Relaxed structures: amorphous SiO2/HfO2 with an oxide layer of 50% Mo and 50% Sr

Each slab has the added oxide between SiO2 below and HfO2 above. Learned potentials melted, quenched and relaxed it. DFT then relaxed only its middle, for up to 12 steps.

A slab (Hf24Mo4O112Si24Sr4), relaxed in r2SCAN:
168
Lattice="10.5 0 0 0 10.5 0 0 0 30" pbc="T T F"
O 2.996 5.014 5.063
O 5.246 6.572 5.404
O 5.366 3.873 5.464
Si 4.455 5.193 5.766
O 0.257 4.085 6.028
O 7.318 8.254 5.999
Si 1.819 4.564 6.131
O 7.016 1.911 6.203
O 10.146 8.079 6.353
Si 5.887 7.631 6.489
O 3.101 0.407 6.584
Si 5.922 2.995 6.724
O 2.465 3.141 6.652
O 4.772 8.794 6.742
O 1.563 6.036 6.794
Si 8.675 8.676 6.836
O 8.685 10.321 6.885
Si 8.118 1.306 7.237
Si 0.922 7.451 7.233
O 2.119 8.527 7.17
Si 3.167 1.871 7.332
O 9.255 2.443 7.348
Si 3.418 9.474 7.317
O 4.248 5.209 7.424
O 4.739 2.2 7.48
Si 10.026 3.853 7.481
O 6.521 4.073 7.815
O 9.201 5.213 7.881
O 6.17 6.789 7.862
Si 5.619 5.339 8.334
O 8.483 7.932 8.262
O 0.644 3.569 8.635
O 7.323 1.287 8.652
O 0.328 7.123 8.727
O 2.486 1.594 8.788
Si 9.276 6.598 8.78
O 3.622 9.763 8.92
Si 2.93 0.434 9.845
O 9.614 0.571 9.874
O 5.453 5.347 9.943
Si 7.994 0.72 10.007
O 8.648 6.324 10.245
Si 0.676 3.781 10.263
O 7.337 9.803 10.468
O 1.575 10.396 10.616
O 9.567 3.947 10.67
O 1.567 4.93 10.828
O 3.993 0.994 10.93
Si 0.305 0.876 10.952
O 7.692 1.938 10.99
O 0.999 2.332 10.959
Si 8.948 5.221 11.424
Si 5.939 5.837 11.4
O 6.217 7.447 11.363
O 7.253 4.628 11.726
Si 6.691 8.995 11.721
Si 7.197 2.88 12.157
O 10.053 0.77 12.396
Si 4.753 0.962 12.37
O 5.583 10.008 12.375
O 5.72 2.34 12.462
Sr 1.366 6.596 12.459
O 4.942 5.48 12.578
O 9.601 5.798 12.697
O 0.056 8.608 12.855
O 7.771 8.764 12.884
O 8.308 2.728 13.308
O 3.879 1.03 13.68
Si 9.432 1.577 13.697
O 2.731 5.36 13.949
Mo 9.289 9.012 13.941
Si 4.301 5.532 14.1
Sr 2.317 2.878 14.313
O 8.597 0.337 14.427
O 2.425 8.32 14.469
O 0.071 2.117 14.654
O 4.714 4.097 14.865
O 5.054 6.709 14.907
O 9.088 7.766 15.054
O 0.241 9.774 15.25
Sr 5.306 10.372 15.643
Mo 1.807 9.141 15.839
O 2.884 0.049 16.104
O 8.846 3.637 16.208
O 5.803 2.2 16.337
Mo 4.826 3.573 16.661
Sr 9.544 1.083 16.769
O 3.192 2.727 16.83
O 0.708 5.009 16.906
Hf 5.46 6.803 16.897
O 6.232 4.813 17.069
O 3.736 5.484 17.086
O 1.565 7.874 17.136
O 7.103 8.048 17.077
O 7.326 0.245 17.297
O 4.427 8.453 17.302
Mo 9.642 4.374 17.506
O 0.93 10.409 17.795
Si 7.578 9.277 17.992
Hf 2.627 0.968 18.14
O 4.617 0.473 18.238
Hf 2.106 5.872 18.215
O 8.556 5.547 18.399
O 10.218 3.018 18.536
O 9.116 9.312 18.605
O 5.085 3.218 18.748
O 7.674 2.917 18.848
O 5.536 6.442 19.006
Hf 6.389 1.339 19.084
O 0.385 6.683 19.104
Hf 0.999 8.732 19.094
Hf 6.632 4.666 19.229
Hf 4.477 9.098 19.215
O 2.89 7.468 19.348
O 6.602 9.578 19.315
O 2.654 9.909 19.515
O 2.401 2.21 19.582
O 2.893 4.891 19.792
O 7.873 1.036 20.448
Hf 9.252 2.765 20.514
Hf 3.874 3.038 20.494
Hf 9.318 6.261 20.461
Hf 4.173 6.379 20.55
O 7.931 4.754 20.704
O 8.017 7.783 20.69
Hf 8.646 9.622 20.677
O 5.203 1.499 20.759
O 5.258 4.65 20.939
O 0.036 8.551 20.855
O 10.374 1.235 20.959
O 10.43 4.559 20.974
O 4.949 8.185 20.958
O 4.022 2.931 22.606
O 9.273 2.93 22.598
O 4.034 6.441 22.602
O 9.285 6.441 22.593
O 4.021 9.952 22.608
O 9.272 9.952 22.597
O 1.302 2.936 22.804
O 6.551 2.936 22.802
O 1.312 6.439 22.794
O 6.561 6.44 22.79
O 1.302 9.943 22.803
O 6.55 9.943 22.802
Hf 0.185 1.189 23.087
Hf 5.434 1.19 23.093
Hf 0.198 4.687 23.08
Hf 5.446 4.689 23.084
Hf 0.198 8.19 23.078
Hf 5.445 8.19 23.086
Hf 2.777 2.936 24.193
Hf 8.029 2.936 24.186
Hf 2.783 6.438 24.187
Hf 8.035 6.439 24.178
Hf 2.775 9.94 24.194
Hf 8.029 9.941 24.186
O 9.33 4.688 24.549
O 9.33 8.192 24.547
O 1.628 1.189 24.616
O 4.072 1.192 24.575
O 6.88 1.19 24.615
O 9.322 1.19 24.566
O 1.639 4.692 24.611
O 4.08 4.688 24.557
O 6.89 4.694 24.607
O 1.638 8.186 24.61
O 4.079 8.192 24.558
O 6.891 8.187 24.608

A slab (Hf24Mo4O112Si24Sr4), relaxed in r2SCAN:
168
Lattice="10.5 0 0 0 10.5 0 0 0 30" pbc="T T F"
O 10.183 8.895 5.154
O 0.717 1.18 5.377
O 9.416 6.224 5.425
O 10.373 3.712 5.503
O 7.665 4.291 5.774
Si 0.645 10.102 5.849
O 4.187 0.811 5.872
O 5.076 3.48 5.917
Si 9.2 7.764 5.92
O 7.568 8.087 5.973
O 2.205 9.547 6.005
O 2.51 2.918 6.053
Si 9.216 4.729 6.078
Si 0.905 2.618 6.179
O 4.89 8.663 6.327
Si 3.995 2.358 6.445
Si 6.223 4.49 6.522
O 5.842 6.102 6.484
Si 3.746 9.859 6.545
Si 6.169 7.696 6.782
O 10.27 10.38 7.182
O 9.73 7.758 7.454
O 9.373 4.705 7.709
O 0.59 2.769 7.799
O 6.368 3.982 8.05
O 4.166 2.169 8.066
Si 9.988 9.17 8.196
O 3.679 10.112 8.165
O 6.127 0.39 8.347
O 6.428 7.874 8.406
Si 10.389 3.931 8.721
Si 4.596 0.791 8.828
O 0.977 9.071 8.816
O 8.571 9.499 8.873
Si 7.473 0.128 9.207
O 8.395 1.43 9.289
O 1.032 4.796 9.467
Si 6.315 4.309 9.664
O 7.116 5.716 9.801
Si 6.457 7.17 9.829
O 9.659 3.374 10.071
O 4.867 7.255 10.078
Si 1.527 9.282 10.329
O 4.216 1.092 10.374
O 4.917 4.532 10.463
O 1.775 0.341 10.604
Si 8.473 2.405 10.562
O 7.083 3.22 10.584
O 6.8 10.445 10.658
O 2.806 8.426 10.857
O 2.121 2.836 11.029
Si 1.497 4.32 10.958
O 7.198 7.938 11.055
O 0.26 8.778 11.176
Si 2.844 1.36 11.301
O 2.637 5.363 11.358
Si 4.186 7.841 11.405
Si 6.643 9.296 11.748
Si 4.143 5.032 11.833
O 8.718 1.672 12.011
O 0.33 4.615 12.113
O 5.074 9.041 12.126
O 4.476 6.58 12.425
Si 0.271 8.758 12.8
O 3.077 1.141 12.854
O 9.678 7.477 12.925
O 7.577 9.824 12.94
Si 8.735 0.49 13.14
O 4.356 4.115 13.1
O 10.128 10.209 13.195
Mo 9.944 5.731 13.329
O 1.608 8.448 13.524
O 8.334 5.2 13.679
Sr 5.949 5.285 14.508
Sr 3.396 9.63 14.501
O 8.371 0.879 14.688
Sr 3.011 2.774 14.72
O 0.315 5.809 14.778
O 5.844 9.773 15.025
O 8.355 8.374 15.305
Mo 7.485 9.856 15.531
O 5.291 3.058 15.723
O 5.973 7.181 16.042
O 9.464 3.928 16.106
O 3.05 0.763 16.201
O 3.316 7.859 16.246
O 1.362 2.662 16.744
Sr 9.037 6.218 16.739
O 6.989 4.884 16.79
Hf 9.826 2.521 17.246
Mo 6.27 3.355 17.165
O 4.073 5.462 17.243
Mo 4.64 7.239 17.181
Si 1.971 1.24 17.271
O 7.611 2.227 17.257
O 7.482 10.109 17.258
O 0.571 0.407 17.465
O 4.933 8.828 18.176
O 5.361 3.441 18.73
O 2.603 1.239 18.833
O 9.817 3.599 18.885
O 5.421 6.446 19.002
O 9.686 6.353 19.026
O 9.27 9.054 19.116
O 9.238 1.13 19.16
O 2.252 3.824 19.199
O 2.266 6.345 19.242
O 2.209 9.198 19.227
O 5.782 0.8 19.252
Hf 3.923 5.01 19.396
Hf 4.014 10.159 19.43
Hf 7.626 10.362 19.363
Hf 0.41 10.158 19.462
Hf 0.631 5.013 19.643
O 7.233 8.744 20.439
O 7.481 3.4 20.593
Hf 9.213 7.52 20.588
Hf 5.824 2.332 20.69
Hf 2.326 2.41 20.696
Hf 9.238 2.504 20.698
Hf 5.821 7.364 20.735
Hf 2.265 7.711 20.719
O 4.16 8.708 20.81
O 4.127 3.495 20.869
O 0.452 8.698 20.932
O 0.657 0.979 21.006
O 3.919 0.94 21.114
O 0.536 3.545 21.088
O 7.596 0.925 21.153
O 0.523 6.245 21.216
O 4.014 6.16 21.157
O 7.556 6.329 21.177
O 2.285 2.119 22.808
O 5.784 2.117 22.809
O 9.291 2.122 22.81
O 2.283 7.369 22.807
O 5.788 7.366 22.805
O 9.295 7.371 22.808
O 2.282 4.842 23.005
O 5.784 4.839 23.002
O 9.285 4.842 23.002
O 2.286 10.092 23.008
O 5.785 10.089 23.002
O 9.287 10.092 23.007
Hf 0.536 0.707 23.295
Hf 4.035 0.705 23.293
Hf 7.534 0.704 23.294
Hf 0.534 5.959 23.291
Hf 4.032 5.954 23.287
Hf 7.534 5.954 23.289
Hf 2.281 3.369 24.394
Hf 5.782 3.368 24.393
Hf 9.285 3.371 24.394
Hf 2.285 8.618 24.394
Hf 5.785 8.616 24.392
Hf 9.288 8.62 24.396
O 0.535 2.077 24.767
O 4.033 2.072 24.767
O 7.531 2.073 24.765
O 0.531 4.519 24.82
O 4.033 4.514 24.815
O 7.533 4.515 24.816
O 0.535 7.325 24.767
O 4.036 7.32 24.76
O 7.536 7.322 24.761
O 0.537 9.768 24.824
O 4.037 9.762 24.819
O 7.533 9.764 24.819

A slab (Hf24Mo4O112Si24Sr4), relaxed in r2SCAN:
168
Lattice="10.5 0 0 0 10.5 0 0 0 30" pbc="T T F"
O 1.71 0.561 5.224
O 2.025 3.406 5.352
O 2.77 6.049 5.614
O 9.518 6.581 5.604
O 8.828 3.955 5.663
O 4.935 7.755 5.727
O 2.35 8.626 5.732
O 10.242 9.147 5.698
Si 1.447 2 5.945
O 10.325 1.927 6.068
Si 1.227 9.735 6.067
O 7.623 1.511 6.173
Si 3.375 7.465 6.182
Si 2.111 4.739 6.328
O 7.717 8.217 6.279
Si 8.882 2.516 6.44
Si 9.522 5.212 6.447
Si 9.323 7.994 6.386
Si 6.15 8.318 6.698
O 0.576 4.932 6.826
O 5.924 9.937 6.791
Si 6.875 0.625 7.339
O 2.175 1.933 7.402
O 3.033 4.495 7.623
O 1.116 10.161 7.657
O 8.635 5.38 7.814
O 3.365 7.484 7.808
O 9.944 7.774 7.892
O 8.842 2.826 8.038
O 5.944 7.46 8.078
O 8.086 10.448 8.184
O 5.98 1.523 8.331
Si 1.67 0.915 8.555
Si 8.258 4.146 8.789
Si 4.543 7.228 8.897
O 6.67 3.954 9.012
Si 3.354 4.414 9.185
O 2.797 0.322 9.525
O 0.748 1.859 9.544
Si 5.812 2.658 9.462
O 4.288 3.149 9.538
Si 10.19 7.941 9.504
O 4.18 5.783 9.615
Si 8.465 10.275 9.732
O 9.848 9.494 9.85
O 4.613 8.359 10.025
O 2.023 4.164 10.07
O 8.924 4.219 10.233
O 1.165 7.718 10.176
O 9.14 6.985 10.265
O 8.597 1.181 10.524
O 7.264 9.455 10.473
Si 1.31 2.854 10.741
O 6.218 2.123 10.95
Si 2.66 0.401 11.152
O 6.824 6.16 11.361
Si 4.402 8.84 11.542
O 2.332 1.913 11.586
Si 8.283 6.678 11.611
O 4.118 10.412 11.639
Si 7.572 1.615 11.705
Si 1.558 8.189 11.737
O 1.575 9.84 11.7
O 0.218 3.378 11.803
Si 9.236 4.012 11.797
O 3.195 7.852 12.037
Si 7.18 9.239 12.09
Sr 4.802 5.768 12.402
O 8.227 2.895 12.476
O 9.097 5.487 12.493
O 8.29 8.12 12.485
O 5.721 8.592 12.451
O 7.346 0.287 12.664
O 0.682 7.546 12.849
O 2.91 4.267 12.949
O 3.827 0.107 14.414
Mo 2.187 4.569 14.503
O 0.404 4.475 14.596
O 5.562 5.1 14.722
Sr 10.066 6.899 14.738
O 2.713 6.204 14.94
O 7.493 7.198 14.954
O 1.34 0.977 15.171
O 2.701 3.387 15.72
Mo 2.691 10.476 15.666
Mo 6.236 6.351 15.802
O 2.238 8.719 15.775
O 4.958 7.518 16.196
Sr 0.207 2.729 16.486
Sr 4.914 3.1 16.739
O 7.234 5.438 17.012
Hf 2.822 7.075 16.95
O 3.676 0.698 17.101
O 0.953 6.196 17.068
O 3.995 5.367 17.271
O 0.88 10.323 17.427
O 3.199 8.609 18.391
O 1.122 2.208 18.584
O 9.438 4.259 18.578
O 5.923 1.443 18.718
O 9.252 1.475 18.758
O 6.032 9.411 18.814
O 5.945 4.122 18.858
O 9.28 6.807 18.863
O 9.303 9.596 18.892
Mo 0.446 0.294 18.991
Hf 0.452 5.643 18.985
O 5.973 6.678 18.978
Hf 4.252 10.458 19
Hf 7.66 5.401 19.111
O 2.448 6.341 19.073
Hf 4.354 5.44 19.21
Hf 7.595 0.142 19.301
O 2.337 0.458 19.577
O 3.81 3.707 20.047
O 0.766 9.208 20.166
Hf 2.267 2.422 20.337
Hf 5.882 2.708 20.334
Hf 9.539 2.934 20.254
Hf 2.526 8.031 20.315
O 0.807 4.023 20.358
Hf 5.947 8.071 20.422
Hf 9.404 8.115 20.389
O 7.754 3.913 20.521
O 4.194 9.184 20.656
O 7.654 9.23 20.747
O 4.266 1.379 20.773
O 7.538 1.418 20.827
O 7.68 6.671 20.837
O 0.579 6.783 20.774
O 0.407 1.403 20.878
O 4.196 6.67 20.876
O 2.378 2.585 22.494
O 5.879 2.593 22.499
O 9.372 2.589 22.488
O 2.387 7.834 22.489
O 5.894 7.841 22.493
O 9.377 7.835 22.484
O 2.385 0.058 22.681
O 5.884 0.062 22.688
O 9.38 0.062 22.678
O 2.384 5.307 22.69
O 5.883 5.313 22.696
O 9.382 5.307 22.686
Hf 0.631 1.174 22.967
Hf 4.134 1.177 22.98
Hf 7.631 1.181 22.973
Hf 0.633 6.42 22.971
Hf 4.134 6.425 22.978
Hf 7.636 6.428 22.975
Hf 2.379 3.836 24.081
Hf 5.88 3.843 24.086
Hf 9.379 3.837 24.077
Hf 2.385 9.088 24.072
Hf 5.889 9.09 24.078
Hf 9.383 9.089 24.068
O 0.624 2.54 24.442
O 0.633 7.792 24.437
O 4.139 7.793 24.448
O 7.643 7.797 24.45
O 4.126 2.543 24.455
O 7.632 2.547 24.451
O 0.63 4.983 24.505
O 4.128 4.986 24.51
O 7.633 4.991 24.506
O 0.634 10.234 24.492
O 4.134 10.234 24.502
O 7.636 10.24 24.5

A slab (Hf24Mo4O112Si24Sr4), relaxed in r2SCAN:
168
Lattice="10.5 0 0 0 10.5 0 0 0 30" pbc="T T F"
O 8.546 9.016 5.194
O 9.991 1.163 5.391
O 8.214 6.169 5.424
O 1.482 3.083 5.819
O 9.409 3.753 5.837
Si 9.007 10.452 5.946
O 6.736 4.058 6.02
Si 7.879 7.685 5.958
O 2.165 5.665 6.103
O 6.249 7.796 6.113
O 7.59 0.715 6.162
Si 10.462 2.546 6.18
Si 8.198 4.75 6.267
O 4.088 3.887 6.44
O 3.49 7.952 6.406
Si 2.477 4.132 6.588
O 5.176 10.099 6.629
Si 4.969 8.501 6.851
Si 2.273 7.023 7.001
Si 5.566 3.624 7.068
O 0.841 7.789 7.05
Si 6.334 0.602 7.181
O 9.816 9.944 7.271
O 5.664 2.043 7.381
O 8.616 7.689 7.395
O 10.492 2.224 7.763
Si 10.016 8.405 7.772
O 8.33 4.993 7.883
O 2.137 4.033 8.172
O 4.992 8.235 8.44
O 6.987 0.029 8.546
O 5.89 4.426 8.467
O 2.608 6.528 8.526
Si 1.167 2.746 8.818
Si 7.31 4.896 9.148
O 2.1 1.459 9.191
O 9.923 8.194 9.399
O 4.662 0.977 9.566
O 0.21 5.828 9.739
Si 6.09 0.281 9.911
O 7.997 3.618 9.932
Si 1.826 5.972 9.868
O 7.936 6.223 9.98
Si 4.541 8.499 9.958
O 3.191 9.456 9.972
Si 3.17 0.612 10.1
O 0.29 3.241 10.101
Si 9.488 6.842 10.271
O 2.931 4.85 10.436
O 5.77 9.358 10.636
O 4.626 7.098 10.743
Si 9.342 3.365 10.831
O 6.794 1.212 10.949
O 2.162 6.907 11.214
Si 3.57 6.035 11.391
O 2.88 1.046 11.619
O 9.142 1.937 11.601
O 9.664 7.144 11.831
O 9.201 4.468 12.042
Si 7.607 1.698 12.223
O 7.006 3.145 12.613
O 4.335 5.403 12.627
Si 7.911 4.404 13.06
O 6.979 5.721 13.116
Sr 10.133 0.046 13.189
Si 3.254 0.857 13.205
O 7.764 0.663 13.37
Si 10.008 7.603 13.413
O 0.862 8.451 13.499
O 4.176 10.094 13.454
Sr 6.499 9.155 13.569
O 3.975 2.297 13.673
Si 5.447 5.86 13.741
O 8.774 8.508 13.843
O 1.835 0.747 14.004
O 5.136 7.289 14.311
O 8.427 3.949 14.529
O 2.361 6.008 14.497
O 10.172 6.277 14.466
O 0.817 3.71 14.814
O 5.399 4.599 14.795
Sr 2.916 8.45 14.802
Mo 4.439 3.113 15.292
Mo 1.034 5.367 15.362
O 10.031 1.459 15.518
Mo 9.252 3.093 15.94
O 3.566 1.114 15.971
O 6.209 10.207 15.951
Hf 1.471 1.018 16.053
O 3.174 3.829 16.142
O 5.572 2.385 16.45
O 9.906 4.428 16.825
O 1.56 9.766 16.877
Mo 4.972 0.332 16.965
O 7.982 2.547 16.959
O 1.504 5.902 17.069
O 4.116 9.322 17.248
O 1.285 2.275 17.497
O 5.992 0.723 18.475
Sr 7.511 9.163 18.469
Hf 2.362 9.297 18.732
O 3.506 0.695 18.808
O 8.712 7.106 18.83
O 6.046 7.254 18.786
O 3.421 7.477 18.839
O 8.653 0.822 18.883
O 5.967 4.09 18.856
O 8.503 4.058 19.029
Hf 7.314 2.385 19.124
O 3.011 4.039 19.056
Hf 2.142 5.956 19.057
Hf 2.1 2.149 19.261
Hf 7.172 5.733 19.332
O 0.999 7.885 19.319
O 1.088 0.181 19.596
O 0.533 5.546 20.19
Hf 9.838 0.64 20.422
O 0.509 2.504 20.396
Hf 4.618 4.04 20.422
Hf 9.863 7.398 20.354
Hf 4.793 7.572 20.379
Hf 4.782 0.475 20.467
Hf 9.771 4.048 20.533
O 5.899 9.336 20.462
O 5.857 2.234 20.57
O 5.834 5.751 20.833
O 3.343 9.32 20.781
O 9.046 9.257 20.768
O 8.507 2.306 20.942
O 3.309 5.839 20.858
O 3.351 2.262 20.951
O 8.547 5.785 20.987
O 4.502 0.534 22.567
O 9.754 0.536 22.576
O 4.5 4.038 22.569
O 9.751 4.039 22.576
O 4.503 7.536 22.567
O 9.753 7.535 22.574
O 1.974 0.541 22.767
O 7.226 0.543 22.766
O 1.972 4.041 22.764
O 7.225 4.042 22.767
O 1.975 7.54 22.766
O 7.227 7.542 22.768
Hf 3.088 2.292 23.051
Hf 8.34 2.292 23.058
Hf 3.089 5.791 23.052
Hf 8.341 5.792 23.061
Hf 3.09 9.291 23.052
Hf 8.342 9.292 23.059
Hf 0.506 0.54 24.159
Hf 5.753 0.54 24.152
Hf 0.506 4.04 24.158
Hf 5.753 4.04 24.153
Hf 0.506 7.54 24.158
Hf 5.753 7.541 24.154
O 4.458 2.289 24.522
O 9.71 2.292 24.532
O 4.46 5.792 24.523
O 9.711 5.792 24.534
O 4.46 9.289 24.525
O 9.712 9.288 24.533
O 1.651 2.292 24.58
O 6.899 2.291 24.58
O 1.653 5.79 24.578
O 6.9 5.79 24.581
O 1.652 9.292 24.579
O 6.9 9.293 24.58

A slab (Hf24Mo4O112Si24Sr4), relaxed in r2SCAN:
168
Lattice="10.5 0 0 0 10.5 0 0 0 30" pbc="T T F"
O 1.194 2.421 5.17
O 9.444 0.815 5.529
O 3.773 2.955 5.595
O 1.853 4.984 5.552
O 1.628 7.661 5.647
O 5.391 8.342 5.803
O 7.312 9.922 5.828
O 5.031 0.62 5.943
Si 2.246 3.444 5.887
O 3.962 6.274 5.873
O 1.341 10.381 5.948
Si 0.433 1.247 5.991
O 9.752 8.802 6.118
Si 2.404 6.354 6.242
O 6.418 5.698 6.374
Si 0.856 8.887 6.386
Si 5.823 9.786 6.417
Si 8.786 10.09 6.381
Si 4.861 2.137 6.502
O 6.269 3.005 6.514
Si 5.295 6.881 6.517
Si 6.443 4.4 7.366
O 0.125 1.775 7.495
O 2.088 3.343 7.486
O 2.34 6.485 7.871
O 1.108 8.76 7.983
O 5.719 9.681 8.046
O 8.699 10.322 7.996
O 4.353 1.982 8.053
O 5.27 7.155 8.119
O 5.158 4.375 8.362
O 7.704 4.504 8.397
Si 0.986 2.712 8.475
Si 1.553 7.498 8.885
Si 5.941 8.342 8.974
O 0.121 3.906 9.122
Si 4.514 3.135 9.151
O 7.545 8.33 9.223
O 1.676 1.703 9.539
O 0.376 6.581 9.508
Si 8.287 9.774 9.468
O 3.228 3.814 9.828
Si 7.836 4.429 10.031
O 7.23 0.351 10.097
O 2.333 8.178 10.096
Si 0.181 5.131 10.181
O 5.416 2.406 10.277
O 7.991 2.854 10.375
O 5.249 8.339 10.442
O 9.456 9.533 10.555
Si 6.839 1.769 10.727
O 9.126 5.192 10.692
O 6.524 5.043 10.786
Si 1.662 1.433 11.118
O 1.394 4.877 11.271
Si 2.813 4.053 11.37
O 2.384 0.018 11.483
Si 2.176 8.868 11.547
O 0.154 1.655 11.587
O 2.591 2.529 11.944
O 4.101 4.734 12.055
Si 5.051 8.23 12.079
Si 5.657 5.171 12.169
O 0.729 8.688 12.235
Si 9.652 9.213 12.176
O 6.71 1.679 12.319
O 3.414 8.237 12.355
O 5.671 6.744 12.574
O 8.699 8.124 12.842
O 5.634 9.439 12.905
O 9.356 0.088 13.035
O 9.844 3.767 13.006
Mo 9.882 2.053 13.305
O 6.497 4.218 13.255
Si 6.689 2.577 13.696
Sr 8.696 5.904 13.698
Sr 3.777 0.778 13.775
O 8.199 2.229 14.273
O 0.68 1.84 14.361
Sr 7.405 9.824 14.423
O 2.845 4.1 14.514
O 5.612 1.953 14.635
O 3.483 9.259 15.079
O 2.835 1.685 15.885
Mo 2.31 3.331 15.947
O 8.902 6.01 16.058
O 9.122 8.905 16.088
O 0.521 3.819 16.247
O 5.959 8.611 16.291
Mo 4.218 8.853 16.586
O 0.932 10.28 16.558
Hf 10.346 5.434 17.166
O 0.694 7.333 17.232
O 3.454 7.377 17.238
Mo 10.461 9.061 17.203
O 3.045 4.099 17.386
O 3.836 10.164 17.723
Sr 7.516 7.209 18.065
O 9.162 5.148 18.721
O 9.345 9.472 18.659
O 6.508 5.132 18.982
O 1.198 5.407 18.97
O 1.334 9.117 18.993
O 6.649 9.317 19.042
O 1.422 1.995 19.148
O 6.654 1.991 19.126
O 9.145 2.02 19.06
O 3.861 2.062 19.107
Hf 2.417 7.208 19.072
Hf 2.72 0.35 19.4
Hf 7.906 0.363 19.484
Hf 7.889 3.666 19.465
Hf 2.736 3.76 19.467
O 3.68 5.725 19.602
O 3.779 8.427 19.821
O 9.412 7.305 20.421
Hf 0.031 2.018 20.602
Hf 5.242 2.002 20.609
Hf 5.39 5.401 20.6
Hf 10.412 5.554 20.599
Hf 0.003 8.991 20.611
Hf 5.439 9.069 20.62
O 4.167 0.263 20.797
O 9.362 0.207 20.892
O 4.164 3.714 20.925
O 9.338 3.802 20.896
O 1.404 7.236 20.986
O 6.266 7.225 21.027
O 1.411 0.241 21.063
O 6.684 0.319 21.128
O 6.676 3.722 21.116
O 1.379 3.778 21.057
O 0.222 2.006 22.742
O 5.472 2.005 22.744
O 0.221 5.508 22.741
O 5.471 5.508 22.742
O 0.221 9.008 22.74
O 5.471 9.006 22.741
O 2.75 1.999 22.938
O 7.999 2.001 22.939
O 2.749 5.498 22.938
O 8 5.498 22.94
O 2.749 8.999 22.938
O 7.999 8.999 22.937
Hf 1.636 0.249 23.227
Hf 6.886 0.249 23.226
Hf 1.637 3.749 23.226
Hf 6.887 3.751 23.227
Hf 1.637 7.249 23.224
Hf 6.887 7.249 23.226
Hf 4.222 1.998 24.328
Hf 9.473 2 24.328
Hf 4.222 5.499 24.327
Hf 9.473 5.499 24.326
Hf 4.223 8.998 24.326
Hf 9.473 8.999 24.326
O 0.268 0.254 24.7
O 5.518 0.251 24.698
O 0.268 3.755 24.696
O 5.517 3.753 24.699
O 0.268 7.254 24.697
O 5.518 7.254 24.699
O 3.077 0.248 24.752
O 8.327 0.249 24.75
O 3.076 3.748 24.752
O 8.327 3.749 24.755
O 3.077 7.248 24.75
O 8.328 7.249 24.752
